Relaxed structures from a DFT study of the aqueous cleavage of the Ge-H bond of Ge(SiH3)3-H (a cluster model of SiGe) by water; 3 further explicit waters

They can include metastable forms and fragments. Learned potentials proposed many of the starting structures.

The reactants' complex (1 Ge, 18 H, 4 O and 3 Si atoms, singlet), relaxed in B3LYP-D4 in a continuum of water:
26
pbc="F F F"
Si 2.446 -0.913 0.492
Ge 0.802 0.802 0.756
Si 1.213 2.017 2.775
Si 0.852 2.298 -1.108
H -0.6 0.162 0.843
O -0.434 -1.399 -2.36
O -0.797 -2.83 -0.048
O -2.597 0.183 -1.74
O -3.082 -1.392 0.469
H 2.323 -1.572 -0.835
H 2.312 -1.945 1.553
H 3.802 -0.311 0.591
H 0.207 3.097 2.957
H 1.156 1.117 3.957
H 2.563 2.637 2.721
H 0.808 1.545 -2.39
H 2.102 3.101 -1.078
H -0.308 3.227 -1.067
H 0.392 -0.893 -2.396
H -1.145 -0.731 -2.198
H -0.583 -2.374 -0.901
H -0.947 -3.757 -0.287
H -2.438 1.1 -1.473
H -2.822 -0.295 -0.903
H -2.277 -1.958 0.368
H -2.949 -0.915 1.302

The products' complex (1 Ge, 18 H, 4 O and 3 Si atoms, singlet), relaxed in B3LYP-D4 in a continuum of water:
26
pbc="F F F"
Si 0.71 1.272 -1.383
Ge 0.119 -0.996 -0.843
Si -1.417 -1.942 -2.422
Si 2.024 -2.394 -0.409
H 3.494 0.804 2.111
O -2.878 0.879 0.452
O 0.357 0.62 2.581
O -0.885 -0.958 0.711
O -1.247 2.685 1.73
H 1.514 1.876 -0.291
H 1.514 1.278 -2.633
H -0.516 2.084 -1.593
H -1.862 -3.283 -1.962
H -0.748 -2.077 -3.742
H -2.603 -1.059 -2.564
H 2.894 -2.442 -1.612
H 2.803 -1.852 0.734
H 1.577 -3.772 -0.078
H -1.748 3.119 2.437
H -2.206 0.15 0.508
H -0.151 1.431 2.33
H 1.273 0.802 2.318
H -0.395 -0.471 1.421
H 3.249 1.067 1.439
H -1.905 2.118 1.256
H -2.967 1.062 -0.495

A reactant or product on its own (1 Ge, 10 H, 1 O and 3 Si atoms, singlet), relaxed in B3LYP-D4 in a continuum of water:
15
pbc="F F F"
O 1.787 0.954 -0.81
Ge 0.28 0.121 -0.129
Si 0.754 -2.191 -0.544
Si 0.159 0.656 2.212
Si -1.613 0.937 -1.366
H 1.73 1.917 -0.717
H 2.006 -2.586 0.151
H -0.37 -3.017 -0.034
H 0.911 -2.425 -2.002
H 1.381 0.179 2.909
H 0.044 2.127 2.39
H -1.032 0 2.812
H -1.741 2.407 -1.185
H -2.851 0.278 -0.875
H -1.443 0.642 -2.812
